Bi2AsSeS (C2/m)

Bi2AsSeS was modelled from Bi2AsS2 (C2/m; itself a constructed crystal) by replacing 50% of the S by Se in an ordered pattern.

How was it computed?
The geometry is from r2SCAN (our DFT code, 500 eV cutoff) under symmetry constraints. Single-point runs followed with the hybrid HSE06 (VASP). Values from PBEsol (our DFT code) follow a separate relaxation.

Computing times, on virtual CPUs of a shared AMD EPYC server
Method | k-points | One run
r2SCAN (our DFT code) | 7×7×2 | 94 s on 1 CPU
PBEsol (our DFT code) | 7×7×2 | 55 s on 1 CPU
r2SCAN+D4 (VASP) | 7×7×2 | not given
TM (VASP) | 7×7×2 | not given
HSE06 (VASP) | 4×4×1 | not given
PBEsol0 (our DFT code) | 5×5×2 | 89 s on 2 CPUs
One run is the wall time to compute the 10-atom cell from scratch, at fixed geometry with those k-points, plus any analysis of its bands, orbitals and charges, which differs between methods. Semilocal runs correct the energies, forces and stresses of PBEsol0 (our DFT code) for a coarse k-mesh, and a single run's time leaves them out.

Spin-orbit coupling is left out of the properties listed below, though the crystal holds Bi. The formation energy's elemental references include the S8 molecule.

Where are the atoms?
data_Bi2AsSeS
_symmetry_space_group_name_H-M 'C2/m'
_symmetry_Int_Tables_number 12
_cell_length_a 11.075
_cell_length_b 4.126
_cell_length_c 13.165
_cell_angle_alpha 90
_cell_angle_beta 112.71
_cell_angle_gamma 90
loop_
_atom_site_label
_atom_site_fract_x
_atom_site_fract_y
_atom_site_fract_z
S1 0.3303 0 0.4239
Se1 0.5194 0 0.2362
As1 0.1137 0 0.0099
Bi1 0.0925 0 0.4037
Bi2 0.7199 0 0.1615

What does the calculation predict?
Method | Band gap (eV) | Formation energy (eV/atom) | Volume per atom (Å³) | Bulk modulus (GPa)
r2SCAN | 0.51 | −0.285 | 27.75 | n/a
HSE06 | 0.69 | n/a | n/a | n/a
PBEsol | 0.05 | −0.234 | 25.89 | 39

In r2SCAN the gap is indirect; the valence edge is mainly Bi p and As p. The hybrid PBEsol0 in our DFT code disagrees on the band gap, giving 1.20 eV. The machine-learned potential SevenNet-l3i5 disagrees on the bulk modulus, giving 19 GPa.

What is known of its stability?
At 0 K, r2SCAN finds no imaginary vibration at the zone centre.